Relaxed structures from a DFT study of these cases:
- a 2-atom Sb cluster on Ru(0001)
- a single Sb adatom on Ru(0001)
- a 3-atom Sb cluster on Ru(0001)
- a 4-atom Sb cluster on Ru(0001)
- a 5-atom Sb cluster on Ru(0001)
- a 6-atom Sb cluster on Ru(0001)

They can include metastable forms and reference structures, such as a clean host or a free molecule. Learned potentials proposed many of the starting structures, and made any amorphous part.

A slab (Ru64Sb5), relaxed in PBEsol with the first 32 atoms held:
69
Lattice="10.7644 0 0 5.3822 9.3222 0 0 0 24.8492" pbc="T T F"
Ru 0 0 1.996
Ru 2.692 0 1.996
Ru 5.382 0 1.996
Ru 8.073 0 1.996
Ru 1.345 2.33 1.996
Ru 4.037 2.33 1.996
Ru 6.728 2.33 1.996
Ru 9.419 2.33 1.996
Ru 2.692 4.662 1.996
Ru 5.382 4.662 1.996
Ru 8.073 4.662 1.996
Ru 10.764 4.662 1.996
Ru 4.037 6.992 1.996
Ru 6.728 6.992 1.996
Ru 9.419 6.992 1.996
Ru 12.11 6.992 1.996
Ru 2.692 1.554 4.119
Ru 5.382 1.554 4.119
Ru 8.073 1.554 4.119
Ru 10.764 1.554 4.119
Ru 4.037 3.884 4.119
Ru 6.728 3.884 4.119
Ru 9.419 3.884 4.119
Ru 12.11 3.884 4.119
Ru 5.382 6.215 4.119
Ru 8.073 6.215 4.119
Ru 10.764 6.215 4.119
Ru 13.456 6.215 4.119
Ru 6.728 8.546 4.119
Ru 9.419 8.546 4.119
Ru 12.11 8.546 4.119
Ru 14.801 8.546 4.119
Ru 2.701 0.006 6.23
Ru 8.08 0.009 6.236
Ru 1.356 2.336 6.225
Ru 4.03 2.323 6.224
Ru 9.415 2.336 6.231
Ru 5.392 4.663 6.235
Ru 8.077 4.656 6.231
Ru 10.763 4.661 6.231
Ru 13.444 4.664 6.217
Ru 4.037 6.993 6.242
Ru 6.717 6.987 6.221
Ru 9.428 6.998 6.225
Ru 12.107 6.98 6.217
Ru 10.755 9.321 6.223
Ru 16.137 9.316 6.221
Ru 6.74 2.337 6.269
Ru 2.678 1.527 8.29
Ru 10.838 1.507 8.278
Ru 3.983 3.916 8.272
Ru 12.114 3.894 8.278
Ru 5.363 6.245 8.287
Ru 10.774 6.214 8.278
Ru 13.453 6.213 8.269
Ru 8.069 6.302 8.278
Ru 6.736 8.55 8.273
Ru 9.388 8.548 8.29
Ru 12.111 8.483 8.271
Ru 14.817 8.514 8.288
Ru 5.373 1.549 8.383
Ru 8.074 1.52 8.393
Ru 6.699 3.902 8.393
Ru 9.439 3.897 8.405
Sb 6.706 0.485 10.498
Sb 9.716 2.216 10.484
Sb 5.12 3.236 10.499
Sb 8.12 4.975 10.485
Sb 7.433 2.732 12.31

A slab (Ru64Sb6), relaxed in r2SCAN+rVV10 with the first 32 atoms held:
70
Lattice="10.7864 0 0 5.3932 9.3413 0 0 0 24.9" pbc="T T F"
Ru 0 0 2
Ru 2.697 0 2
Ru 5.393 0 2
Ru 8.09 0 2
Ru 1.348 2.335 2
Ru 4.045 2.335 2
Ru 6.742 2.335 2
Ru 9.438 2.335 2
Ru 2.697 4.671 2
Ru 5.393 4.671 2
Ru 8.09 4.671 2
Ru 10.786 4.671 2
Ru 4.045 7.006 2
Ru 6.742 7.006 2
Ru 9.438 7.006 2
Ru 12.135 7.006 2
Ru 2.697 1.557 4.127
Ru 5.393 1.557 4.127
Ru 8.09 1.557 4.127
Ru 10.786 1.557 4.127
Ru 4.045 3.892 4.127
Ru 6.742 3.892 4.127
Ru 9.438 3.892 4.127
Ru 12.135 3.892 4.127
Ru 5.393 6.228 4.127
Ru 8.09 6.228 4.127
Ru 10.786 6.228 4.127
Ru 13.483 6.228 4.127
Ru 6.742 8.563 4.127
Ru 9.438 8.563 4.127
Ru 12.135 8.563 4.127
Ru 14.831 8.563 4.127
Ru 10.786 0.016 6.207
Ru 4.054 2.331 6.233
Ru 6.733 2.331 6.233
Ru 5.393 4.679 6.22
Ru 10.787 4.682 6.206
Ru 4.04 6.989 6.21
Ru 6.746 6.989 6.211
Ru 8.093 9.333 6.232
Ru 13.48 9.332 6.232
Ru 5.393 0.008 6.257
Ru 9.443 2.341 6.254
Ru 12.13 2.341 6.254
Ru 2.698 4.667 6.255
Ru 8.088 4.668 6.256
Ru 9.444 7.01 6.259
Ru 12.129 7.01 6.259
Ru 10.787 1.541 8.312
Ru 5.394 1.555 8.346
Ru 9.463 3.913 8.313
Ru 12.11 3.914 8.313
Ru 8.093 6.234 8.305
Ru 10.787 6.217 8.299
Ru 13.48 6.234 8.305
Ru 5.393 6.268 8.308
Ru 6.687 8.529 8.275
Ru 14.885 8.529 8.275
Ru 2.687 1.576 8.366
Ru 8.1 1.576 8.366
Ru 4.035 3.869 8.366
Ru 6.751 3.869 8.366
Ru 9.43 8.536 8.398
Ru 12.143 8.536 8.398
Sb 2.54 3.21 10.513
Sb 8.246 3.21 10.513
Sb 5.394 4.881 10.495
Sb 7.725 9.205 10.507
Sb 13.848 9.206 10.508
Sb 5.393 0.145 10.558

A slab (Ru64Sb6), relaxed in r2SCAN+rVV10 with the first 32 atoms held:
70
Lattice="10.7864 0 0 5.3932 9.3413 0 0 0 24.9" pbc="T T F"
Ru 0 0 2
Ru 2.697 0 2
Ru 5.393 0 2
Ru 8.09 0 2
Ru 1.348 2.335 2
Ru 4.045 2.335 2
Ru 6.742 2.335 2
Ru 9.438 2.335 2
Ru 2.697 4.671 2
Ru 5.393 4.671 2
Ru 8.09 4.671 2
Ru 10.786 4.671 2
Ru 4.045 7.006 2
Ru 6.742 7.006 2
Ru 9.438 7.006 2
Ru 12.135 7.006 2
Ru 2.697 1.557 4.127
Ru 5.393 1.557 4.127
Ru 8.09 1.557 4.127
Ru 10.786 1.557 4.127
Ru 4.045 3.892 4.127
Ru 6.742 3.892 4.127
Ru 9.438 3.892 4.127
Ru 12.135 3.892 4.127
Ru 5.393 6.228 4.127
Ru 8.09 6.228 4.127
Ru 10.786 6.228 4.127
Ru 13.483 6.228 4.127
Ru 6.742 8.563 4.127
Ru 9.438 8.563 4.127
Ru 12.135 8.563 4.127
Ru 14.831 8.563 4.127
Ru 5.394 0.001 6.215
Ru 10.786 0.011 6.221
Ru 1.347 2.333 6.25
Ru 9.44 2.333 6.25
Ru 5.393 4.668 6.242
Ru 8.094 4.674 6.236
Ru 10.786 4.68 6.165
Ru 13.479 4.673 6.235
Ru 4.04 6.993 6.244
Ru 6.746 6.993 6.245
Ru 8.083 9.338 6.223
Ru 13.49 9.338 6.222
Ru 4.053 2.326 6.255
Ru 6.734 2.326 6.255
Ru 9.428 7.003 6.256
Ru 12.145 7.003 6.256
Ru 5.394 1.553 8.336
Ru 10.787 1.554 8.319
Ru 9.469 3.92 8.276
Ru 12.104 3.92 8.276
Ru 5.393 6.247 8.303
Ru 8.072 6.226 8.319
Ru 10.787 6.209 8.304
Ru 13.501 6.226 8.319
Ru 6.687 8.528 8.315
Ru 14.885 8.527 8.315
Ru 2.688 1.57 8.383
Ru 8.099 1.57 8.383
Ru 4.035 3.901 8.37
Ru 6.751 3.901 8.37
Ru 9.461 8.56 8.366
Ru 12.112 8.559 8.366
Sb 5.393 2.949 10.55
Sb 2.328 3.215 10.52
Sb 8.457 3.215 10.52
Sb 10.786 7.602 10.51
Sb 7.904 9.207 10.497
Sb 13.669 9.208 10.497

A slab (Ru64Sb6), relaxed in r2SCAN+rVV10 with the first 32 atoms held:
70
Lattice="10.7864 0 0 5.3932 9.3413 0 0 0 24.9" pbc="T T F"
Ru 0 0 2
Ru 2.697 0 2
Ru 5.393 0 2
Ru 8.09 0 2
Ru 1.348 2.335 2
Ru 4.045 2.335 2
Ru 6.742 2.335 2
Ru 9.438 2.335 2
Ru 2.697 4.671 2
Ru 5.393 4.671 2
Ru 8.09 4.671 2
Ru 10.786 4.671 2
Ru 4.045 7.006 2
Ru 6.742 7.006 2
Ru 9.438 7.006 2
Ru 12.135 7.006 2
Ru 2.697 1.557 4.127
Ru 5.393 1.557 4.127
Ru 8.09 1.557 4.127
Ru 10.786 1.557 4.127
Ru 4.045 3.892 4.127
Ru 6.742 3.892 4.127
Ru 9.438 3.892 4.127
Ru 12.135 3.892 4.127
Ru 5.393 6.228 4.127
Ru 8.09 6.228 4.127
Ru 10.786 6.228 4.127
Ru 13.483 6.228 4.127
Ru 6.742 8.563 4.127
Ru 9.438 8.563 4.127
Ru 12.135 8.563 4.127
Ru 14.831 8.563 4.127
Ru 10.781 0.01 6.216
Ru 4.05 2.342 6.249
Ru 6.73 2.326 6.234
Ru 9.448 2.341 6.244
Ru 12.122 2.335 6.229
Ru 8.096 4.662 6.217
Ru 10.779 4.66 6.229
Ru 6.734 7.001 6.24
Ru 9.432 7.012 6.215
Ru 12.143 7.007 6.249
Ru 8.092 9.333 6.215
Ru 13.468 9.336 6.234
Ru 5.398 0.003 6.256
Ru 2.709 4.678 6.277
Ru 5.395 4.69 6.26
Ru 4.062 6.998 6.26
Ru 2.7 1.504 8.275
Ru 5.407 1.527 8.302
Ru 8.101 1.564 8.285
Ru 10.76 1.556 8.3
Ru 6.809 3.848 8.292
Ru 9.424 3.869 8.3
Ru 8.134 6.206 8.297
Ru 10.742 6.259 8.275
Ru 6.745 8.614 8.295
Ru 9.445 8.568 8.294
Ru 12.116 8.589 8.303
Ru 14.827 8.644 8.291
Ru 4.039 3.855 8.399
Ru 12.123 3.885 8.405
Ru 13.447 6.241 8.4
Ru 5.41 6.237 8.566
Sb 2.647 2.796 10.517
Sb 5.64 4.405 10.539
Sb 11.83 5.56 10.516
Sb 7.305 7.336 10.489
Sb 14.726 7.356 10.539
Sb 3.363 5.067 12.342

A slab (Ru64Sb6), relaxed in RPBE with the first 32 atoms held:
70
Lattice="10.9376 0 0 5.4688 9.4723 0 0 0 25.2491" pbc="T T F"
Ru 0 0 2.028
Ru 2.735 0 2.028
Ru 5.469 0 2.028
Ru 8.203 0 2.028
Ru 1.367 2.368 2.028
Ru 4.102 2.368 2.028
Ru 6.837 2.368 2.028
Ru 9.57 2.368 2.028
Ru 2.735 4.737 2.028
Ru 5.469 4.737 2.028
Ru 8.203 4.737 2.028
Ru 10.937 4.737 2.028
Ru 4.102 7.104 2.028
Ru 6.836 7.104 2.028
Ru 9.57 7.104 2.028
Ru 12.305 7.104 2.028
Ru 2.735 1.579 4.185
Ru 5.469 1.579 4.185
Ru 8.203 1.579 4.185
Ru 10.937 1.579 4.185
Ru 4.102 3.947 4.185
Ru 6.836 3.947 4.185
Ru 9.57 3.947 4.185
Ru 12.305 3.947 4.185
Ru 5.469 6.315 4.185
Ru 8.203 6.315 4.185
Ru 10.937 6.315 4.185
Ru 13.672 6.315 4.185
Ru 6.837 8.683 4.185
Ru 9.57 8.683 4.185
Ru 12.305 8.683 4.185
Ru 15.039 8.683 4.185
Ru 5.469 0.008 6.344
Ru 10.938 0.016 6.293
Ru 4.111 2.364 6.32
Ru 6.827 2.364 6.319
Ru 9.575 2.374 6.341
Ru 12.301 2.373 6.341
Ru 2.736 4.733 6.342
Ru 5.469 4.745 6.306
Ru 8.202 4.733 6.343
Ru 10.938 4.747 6.292
Ru 4.097 7.088 6.297
Ru 6.841 7.087 6.297
Ru 9.576 7.108 6.346
Ru 12.299 7.108 6.345
Ru 8.207 9.463 6.319
Ru 13.669 9.463 6.319
Ru 10.938 1.562 8.426
Ru 9.595 3.968 8.426
Ru 12.28 3.969 8.426
Ru 8.206 6.322 8.418
Ru 10.938 6.305 8.412
Ru 13.669 6.322 8.418
Ru 5.469 6.356 8.421
Ru 6.781 8.648 8.388
Ru 15.094 8.649 8.388
Ru 2.724 1.598 8.48
Ru 5.469 1.577 8.46
Ru 8.214 1.598 8.479
Ru 4.091 3.923 8.48
Ru 6.846 3.923 8.479
Ru 9.562 8.655 8.512
Ru 12.313 8.655 8.512
Sb 5.469 4.95 10.639
Sb 5.469 0.147 10.703
Sb 2.575 3.255 10.657
Sb 8.362 3.255 10.657
Sb 7.833 9.334 10.651
Sb 14.042 9.335 10.652

A slab (Ru64Sb6), relaxed in PBEsol with the first 32 atoms held:
70
Lattice="10.7644 0 0 5.3822 9.3222 0 0 0 24.8492" pbc="T T F"
Ru 0 0 1.996
Ru 2.692 0 1.996
Ru 5.382 0 1.996
Ru 8.073 0 1.996
Ru 1.345 2.33 1.996
Ru 4.037 2.33 1.996
Ru 6.728 2.33 1.996
Ru 9.419 2.33 1.996
Ru 2.692 4.662 1.996
Ru 5.382 4.662 1.996
Ru 8.073 4.662 1.996
Ru 10.764 4.662 1.996
Ru 4.037 6.992 1.996
Ru 6.728 6.992 1.996
Ru 9.419 6.992 1.996
Ru 12.11 6.992 1.996
Ru 2.692 1.554 4.119
Ru 5.382 1.554 4.119
Ru 8.073 1.554 4.119
Ru 10.764 1.554 4.119
Ru 4.037 3.884 4.119
Ru 6.728 3.884 4.119
Ru 9.419 3.884 4.119
Ru 12.11 3.884 4.119
Ru 5.382 6.215 4.119
Ru 8.073 6.215 4.119
Ru 10.764 6.215 4.119
Ru 13.456 6.215 4.119
Ru 6.728 8.546 4.119
Ru 9.419 8.546 4.119
Ru 12.11 8.546 4.119
Ru 14.801 8.546 4.119
Ru 5.382 0.008 6.243
Ru 10.764 0.016 6.199
Ru 4.046 2.326 6.219
Ru 6.719 2.326 6.219
Ru 9.426 2.335 6.24
Ru 12.103 2.335 6.24
Ru 2.692 4.661 6.242
Ru 5.382 4.672 6.205
Ru 8.073 4.661 6.242
Ru 10.765 4.672 6.198
Ru 4.032 6.976 6.203
Ru 6.733 6.976 6.203
Ru 9.424 6.994 6.247
Ru 12.105 6.994 6.247
Ru 8.076 9.313 6.219
Ru 13.453 9.313 6.219
Ru 10.765 1.539 8.306
Ru 2.683 1.572 8.338
Ru 5.382 1.555 8.328
Ru 8.081 1.572 8.338
Ru 4.027 3.864 8.336
Ru 6.738 3.864 8.336
Ru 9.442 3.905 8.3
Ru 12.087 3.905 8.3
Ru 8.078 6.221 8.297
Ru 10.765 6.205 8.288
Ru 13.451 6.221 8.297
Ru 5.382 6.252 8.296
Ru 6.676 8.513 8.264
Ru 14.852 8.514 8.265
Ru 9.413 8.52 8.377
Ru 12.116 8.52 8.377
Sb 5.382 0.154 10.536
Sb 2.556 3.191 10.49
Sb 8.208 3.192 10.49
Sb 5.383 4.841 10.472
Sb 7.721 9.207 10.488
Sb 13.807 9.208 10.488

A slab (Ru64Sb6), relaxed in RPBE with the first 32 atoms held:
70
Lattice="10.9376 0 0 5.4688 9.4723 0 0 0 25.2491" pbc="T T F"
Ru 0 0 2.028
Ru 2.735 0 2.028
Ru 5.469 0 2.028
Ru 8.203 0 2.028
Ru 1.367 2.368 2.028
Ru 4.102 2.368 2.028
Ru 6.837 2.368 2.028
Ru 9.57 2.368 2.028
Ru 2.735 4.737 2.028
Ru 5.469 4.737 2.028
Ru 8.203 4.737 2.028
Ru 10.937 4.737 2.028
Ru 4.102 7.104 2.028
Ru 6.836 7.104 2.028
Ru 9.57 7.104 2.028
Ru 12.305 7.104 2.028
Ru 2.735 1.579 4.185
Ru 5.469 1.579 4.185
Ru 8.203 1.579 4.185
Ru 10.937 1.579 4.185
Ru 4.102 3.947 4.185
Ru 6.836 3.947 4.185
Ru 9.57 3.947 4.185
Ru 12.305 3.947 4.185
Ru 5.469 6.315 4.185
Ru 8.203 6.315 4.185
Ru 10.937 6.315 4.185
Ru 13.672 6.315 4.185
Ru 6.837 8.683 4.185
Ru 9.57 8.683 4.185
Ru 12.305 8.683 4.185
Ru 15.039 8.683 4.185
Ru 5.474 0.003 6.341
Ru 10.933 0.01 6.303
Ru 4.107 2.375 6.336
Ru 6.824 2.359 6.32
Ru 9.581 2.374 6.33
Ru 12.292 2.368 6.316
Ru 8.209 4.727 6.303
Ru 10.931 4.725 6.316
Ru 5.469 4.756 6.346
Ru 4.118 7.095 6.346
Ru 6.829 7.1 6.326
Ru 9.565 7.11 6.302
Ru 12.314 7.106 6.337
Ru 8.205 9.465 6.302
Ru 13.658 9.467 6.32
Ru 2.747 4.744 6.365
Ru 2.738 1.526 8.39
Ru 5.484 1.548 8.413
Ru 8.216 1.587 8.395
Ru 10.908 1.577 8.41
Ru 6.903 3.902 8.406
Ru 9.554 3.922 8.411
Ru 8.248 6.292 8.41
Ru 10.894 6.345 8.39
Ru 6.839 8.733 8.411
Ru 9.577 8.687 8.402
Ru 12.286 8.711 8.413
Ru 15.033 8.764 8.406
Ru 4.096 3.91 8.517
Ru 12.294 3.94 8.521
Ru 13.637 6.328 8.518
Ru 5.486 6.324 8.681
Sb 7.41 7.433 10.634
Sb 2.686 2.845 10.668
Sb 5.713 4.474 10.693
Sb 12.007 5.638 10.668
Sb 14.937 7.449 10.693
Sb 3.41 5.134 12.549

A slab (Ru64Sb6), relaxed in PBEsol with the first 32 atoms held:
70
Lattice="10.7644 0 0 5.3822 9.3222 0 0 0 24.8492" pbc="T T F"
Ru 0 0 1.996
Ru 2.692 0 1.996
Ru 5.382 0 1.996
Ru 8.073 0 1.996
Ru 1.345 2.33 1.996
Ru 4.037 2.33 1.996
Ru 6.728 2.33 1.996
Ru 9.419 2.33 1.996
Ru 2.692 4.662 1.996
Ru 5.382 4.662 1.996
Ru 8.073 4.662 1.996
Ru 10.764 4.662 1.996
Ru 4.037 6.992 1.996
Ru 6.728 6.992 1.996
Ru 9.419 6.992 1.996
Ru 12.11 6.992 1.996
Ru 2.692 1.554 4.119
Ru 5.382 1.554 4.119
Ru 8.073 1.554 4.119
Ru 10.764 1.554 4.119
Ru 4.037 3.884 4.119
Ru 6.728 3.884 4.119
Ru 9.419 3.884 4.119
Ru 12.11 3.884 4.119
Ru 5.382 6.215 4.119
Ru 8.073 6.215 4.119
Ru 10.764 6.215 4.119
Ru 13.456 6.215 4.119
Ru 6.728 8.546 4.119
Ru 9.419 8.546 4.119
Ru 12.11 8.546 4.119
Ru 14.801 8.546 4.119
Ru 5.387 0.003 6.245
Ru 10.76 0.011 6.206
Ru 4.043 2.337 6.237
Ru 6.716 2.321 6.222
Ru 9.429 2.337 6.232
Ru 12.097 2.33 6.218
Ru 5.383 4.678 6.244
Ru 8.081 4.652 6.206
Ru 10.757 4.651 6.218
Ru 4.051 6.984 6.244
Ru 6.721 6.988 6.226
Ru 9.413 6.998 6.205
Ru 12.119 6.994 6.237
Ru 8.075 9.314 6.205
Ru 13.441 9.317 6.223
Ru 2.703 4.668 6.261
Ru 2.696 1.5 8.264
Ru 5.396 1.524 8.291
Ru 8.086 1.561 8.272
Ru 10.736 1.556 8.287
Ru 6.795 3.839 8.278
Ru 9.406 3.859 8.288
Ru 8.115 6.191 8.281
Ru 10.72 6.246 8.264
Ru 9.424 8.549 8.282
Ru 6.728 8.593 8.283
Ru 12.091 8.572 8.291
Ru 14.795 8.626 8.278
Ru 4.031 3.853 8.378
Ru 12.097 3.877 8.382
Ru 13.426 6.226 8.378
Ru 5.396 6.222 8.508
Sb 2.654 2.802 10.494
Sb 5.628 4.413 10.517
Sb 11.825 5.557 10.493
Sb 7.266 7.299 10.471
Sb 14.711 7.33 10.516
Sb 3.366 5.055 12.322
